Relaxed surfaces of AuFe7 (P4/mmm)

Miller indices refer to the conventional cell with roughly a = 2.9 Å, c = 12.2 Å. A slab's termination, or an adsorbate's site, needn't be the most stable one. Unless it was free, the lattice is the bulk crystal's, which may come from another functional.

A (001) slab (4 Au and 28 Fe atoms), relaxed in RPBE:
32
Lattice="2.8996 0 0 0 5.7992 0 0 0 38.8714" pbc="T T F"
Au 0 0 7.206
Fe 1.45 1.455 8.988
Fe 1.45 4.344 8.988
Fe 0 0 10.41
Fe 0 2.9 10.394
Fe 1.45 1.455 11.842
Fe 1.45 4.344 11.842
Fe 0 0 13.276
Fe 0 2.9 13.275
Fe 1.45 1.451 14.71
Fe 1.45 4.348 14.71
Fe 0 0 16.148
Fe 0 2.9 16.152
Fe 1.45 1.446 17.568
Fe 1.45 4.353 17.568
Au 0 0 19.441
Au 0 2.9 19.43
Fe 1.45 1.454 21.303
Fe 1.45 4.346 21.303
Fe 0 0 22.719
Fe 0 2.9 22.724
Fe 1.45 1.449 24.162
Fe 1.45 4.35 24.162
Fe 0 0 25.596
Fe 0 2.9 25.596
Fe 1.45 1.444 27.03
Fe 1.45 4.355 27.03
Fe 0 0 28.478
Fe 0 2.9 28.461
Fe 1.45 1.445 29.883
Fe 1.45 4.354 29.883
Au 0 2.9 31.665

A (001) slab with H added as an adsorbate (12 Au, 84 Fe and 1 H atoms, net moment 0.4 μB), relaxed in RPBE with the first 51 atoms held:
97
Lattice="2.8996 5.7992 0 -5.7992 5.7992 0 0 0 38.8714" pbc="T T F"
Au 0 0 5.956
Au -2.9 5.799 5.956
Au 0 5.799 5.956
Fe -1.45 1.455 7.738
Fe -1.45 4.344 7.738
Fe 1.45 4.344 7.738
Fe -4.349 7.254 7.738
Fe -1.45 7.254 7.738
Fe -1.45 10.144 7.738
Fe -2.9 2.9 9.144
Fe 0 2.9 9.144
Fe -2.9 8.699 9.144
Fe 0 0 9.16
Fe -2.9 5.799 9.16
Fe 0 5.799 9.16
Fe -1.45 1.455 10.592
Fe -1.45 4.344 10.592
Fe 1.45 4.344 10.592
Fe -4.349 7.254 10.592
Fe -1.45 7.254 10.592
Fe -1.45 10.143 10.592
Fe 0 0 12.026
Fe -2.9 2.9 12.025
Fe 0 2.9 12.025
Fe -2.9 5.799 12.026
Fe 0 5.799 12.026
Fe -2.9 8.699 12.025
Fe -1.45 1.451 13.46
Fe -1.45 4.348 13.46
Fe 1.45 4.348 13.46
Fe -4.349 7.25 13.46
Fe -1.45 7.25 13.46
Fe -1.45 10.147 13.46
Fe 0 0 14.898
Fe -2.9 2.9 14.902
Fe 0 2.9 14.902
Fe -2.9 5.799 14.898
Fe 0 5.799 14.898
Fe -2.9 8.699 14.902
Fe -4.349 4.353 16.318
Fe -1.45 4.353 16.318
Fe 1.45 4.353 16.318
Fe -4.349 7.245 16.318
Fe -1.45 7.245 16.318
Fe 1.45 7.245 16.318
Au 0 0 18.191
Au -2.9 2.9 18.18
Au 0 2.9 18.18
Au -2.9 5.799 18.191
Au 0 5.799 18.191
Au -2.9 8.699 18.18
Fe -1.449 1.453 20.05
Fe -1.449 4.347 20.049
Fe 1.45 4.347 20.049
Fe -4.349 7.252 20.049
Fe -1.45 7.252 20.049
Fe -1.45 10.146 20.05
Fe 0 0 21.464
Fe -2.9 2.9 21.466
Fe 0 2.9 21.467
Fe -2.9 5.799 21.465
Fe 0 5.799 21.465
Fe -2.9 8.698 21.467
Fe -1.449 1.45 22.906
Fe -1.45 4.35 22.905
Fe 1.451 4.35 22.906
Fe -4.351 7.249 22.906
Fe -1.45 7.249 22.905
Fe -1.451 10.148 22.906
Fe 0 0 24.342
Fe -2.9 2.9 24.339
Fe 0 2.901 24.338
Fe -2.901 5.798 24.336
Fe 0.001 5.8 24.336
Fe -2.9 8.697 24.338
Fe -4.353 4.356 25.768
Fe -1.451 4.356 25.764
Fe 1.455 4.359 25.766
Fe -4.354 7.239 25.766
Fe -1.448 7.242 25.764
Fe 1.453 7.242 25.768
Fe 0 0 27.23
Fe -2.9 2.9 27.199
Fe 0.002 2.918 27.195
Fe -2.892 5.796 27.213
Fe -0.007 5.802 27.213
Fe -2.902 8.68 27.195
Fe -1.469 1.486 28.613
Fe 1.442 4.33 28.616
Fe -1.453 4.361 28.632
Fe -1.446 7.237 28.632
Fe -4.342 7.269 28.616
Fe -1.43 10.112 28.613
H 0 0 28.93
Au -2.9 2.9 30.43
Au -0.001 2.933 30.424
Au -2.899 8.665 30.424

A (001) slab with N added as an adsorbate (12 Au, 84 Fe and 1 N atoms, net moment 2.5 μB), relaxed in RPBE with the first 51 atoms held:
97
Lattice="2.8996 5.7992 0 -5.7992 5.7992 0 0 0 38.8714" pbc="T T F"
Au 0 0 5.956
Au -2.9 5.799 5.956
Au 0 5.799 5.956
Fe -1.45 1.455 7.738
Fe -1.45 4.344 7.738
Fe 1.45 4.344 7.738
Fe -4.349 7.254 7.738
Fe -1.45 7.254 7.738
Fe -1.45 10.144 7.738
Fe -2.9 2.9 9.144
Fe 0 2.9 9.144
Fe -2.9 8.699 9.144
Fe 0 0 9.16
Fe -2.9 5.799 9.16
Fe 0 5.799 9.16
Fe -1.45 1.455 10.592
Fe -1.45 4.344 10.592
Fe 1.45 4.344 10.592
Fe -4.349 7.254 10.592
Fe -1.45 7.254 10.592
Fe -1.45 10.143 10.592
Fe 0 0 12.026
Fe -2.9 2.9 12.025
Fe 0 2.9 12.025
Fe -2.9 5.799 12.026
Fe 0 5.799 12.026
Fe -2.9 8.699 12.025
Fe -1.45 1.451 13.46
Fe -1.45 4.348 13.46
Fe 1.45 4.348 13.46
Fe -4.349 7.25 13.46
Fe -1.45 7.25 13.46
Fe -1.45 10.147 13.46
Fe 0 0 14.898
Fe -2.9 2.9 14.902
Fe 0 2.9 14.902
Fe -2.9 5.799 14.898
Fe 0 5.799 14.898
Fe -2.9 8.699 14.902
Fe -4.349 4.353 16.318
Fe -1.45 4.353 16.318
Fe 1.45 4.353 16.318
Fe -4.349 7.245 16.318
Fe -1.45 7.245 16.318
Fe 1.45 7.245 16.318
Au 0 0 18.191
Au -2.9 2.9 18.18
Au 0 2.9 18.18
Au -2.9 5.799 18.191
Au 0 5.799 18.191
Au -2.9 8.699 18.18
Fe -1.45 1.451 20.049
Fe 1.45 4.347 20.05
Fe -4.35 7.252 20.05
Fe -1.45 10.148 20.049
Fe -1.45 4.345 20.05
Fe -1.45 7.254 20.05
Fe 0 0 21.462
Fe -2.899 2.9 21.468
Fe 0 2.9 21.469
Fe -2.899 5.799 21.467
Fe -0.001 5.799 21.467
Fe -2.899 8.699 21.469
Fe -1.45 1.451 22.909
Fe -4.348 4.348 22.909
Fe -1.45 4.352 22.91
Fe 1.45 4.35 22.907
Fe -4.349 7.248 22.907
Fe -1.449 7.247 22.91
Fe 0 0 24.324
Fe -2.899 2.9 24.343
Fe -0.001 2.903 24.34
Fe -2.9 5.798 24.344
Fe 0 5.801 24.344
Fe -2.899 8.695 24.34
Fe -1.453 1.472 25.771
Fe -1.453 4.343 25.784
Fe 1.449 4.344 25.76
Fe -4.349 7.254 25.76
Fe -1.446 7.255 25.784
Fe -1.445 10.126 25.771
Fe 0 0 27.055
Fe 0.024 2.917 27.23
Fe -2.912 5.794 27.207
Fe 0.012 5.805 27.207
Fe -2.923 8.681 27.229
Fe -2.899 2.9 27.252
Fe -1.424 4.414 28.601
Fe -1.476 7.185 28.601
Fe -1.338 1.382 28.666
Fe 1.537 4.44 28.684
Fe -4.437 7.157 28.685
Fe -1.561 10.216 28.667
N 2.898 5.799 28.943
Au -2.9 2.899 30.272
Au 0.009 3.064 30.411
Au -2.909 8.533 30.411

A (001) slab (12 Au and 84 Fe atoms, net moment 0.1 μB), relaxed in RPBE with the first 51 atoms held:
96
Lattice="2.8996 5.7992 0 -5.7992 5.7992 0 0 0 38.8714" pbc="T T F"
Au 0 0 5.956
Au -2.9 5.799 5.956
Au 0 5.799 5.956
Fe -1.45 1.455 7.738
Fe -1.45 4.344 7.738
Fe 1.45 4.344 7.738
Fe -4.349 7.254 7.738
Fe -1.45 7.254 7.738
Fe -1.45 10.144 7.738
Fe -2.9 2.9 9.144
Fe 0 2.9 9.144
Fe -2.9 8.699 9.144
Fe 0 0 9.16
Fe -2.9 5.799 9.16
Fe 0 5.799 9.16
Fe -1.45 1.455 10.592
Fe -1.45 4.344 10.592
Fe 1.45 4.344 10.592
Fe -4.349 7.254 10.592
Fe -1.45 7.254 10.592
Fe -1.45 10.143 10.592
Fe 0 0 12.026
Fe -2.9 2.9 12.025
Fe 0 2.9 12.025
Fe -2.9 5.799 12.026
Fe 0 5.799 12.026
Fe -2.9 8.699 12.025
Fe -1.45 1.451 13.46
Fe -1.45 4.348 13.46
Fe 1.45 4.348 13.46
Fe -4.349 7.25 13.46
Fe -1.45 7.25 13.46
Fe -1.45 10.147 13.46
Fe 0 0 14.898
Fe -2.9 2.9 14.902
Fe 0 2.9 14.902
Fe -2.9 5.799 14.898
Fe 0 5.799 14.898
Fe -2.9 8.699 14.902
Fe -4.349 4.353 16.318
Fe -1.45 4.353 16.318
Fe 1.45 4.353 16.318
Fe -4.349 7.245 16.318
Fe -1.45 7.245 16.318
Fe 1.45 7.245 16.318
Au 0 0 18.191
Au -2.9 2.9 18.18
Au 0 2.9 18.18
Au -2.9 5.799 18.191
Au 0 5.799 18.191
Au -2.9 8.699 18.18
Fe -1.449 1.453 20.053
Fe -1.45 4.347 20.053
Fe 1.45 4.347 20.053
Fe -4.35 7.252 20.053
Fe -1.45 7.252 20.053
Fe -1.45 10.146 20.053
Fe 0 0 21.472
Fe -2.899 2.9 21.475
Fe 0 2.9 21.475
Fe -2.9 5.799 21.472
Fe 0 5.799 21.472
Fe -2.9 8.699 21.475
Fe -1.45 1.45 22.914
Fe -4.349 4.35 22.914
Fe -1.449 4.35 22.914
Fe 1.45 4.35 22.915
Fe -4.349 7.249 22.915
Fe -1.45 7.249 22.914
Fe 0 0 24.347
Fe -2.899 2.9 24.345
Fe 0 2.899 24.347
Fe -2.9 5.8 24.346
Fe 0 5.799 24.346
Fe -2.899 8.699 24.347
Fe -4.348 4.355 25.777
Fe -1.45 4.354 25.777
Fe 1.45 4.356 25.778
Fe -4.349 7.243 25.778
Fe -1.449 7.244 25.777
Fe 1.449 7.243 25.777
Fe 0 0 27.225
Fe -2.899 2.9 27.209
Fe 0 2.899 27.207
Fe -2.899 5.8 27.223
Fe -0.001 5.798 27.223
Fe -2.899 8.7 27.207
Fe -4.349 4.36 28.626
Fe -1.446 4.353 28.625
Fe 1.45 4.351 28.624
Fe -4.349 7.247 28.624
Fe -1.454 7.246 28.624
Fe 1.449 7.239 28.626
Au -2.9 2.899 30.407
Au 0 2.895 30.414
Au -2.9 8.703 30.414
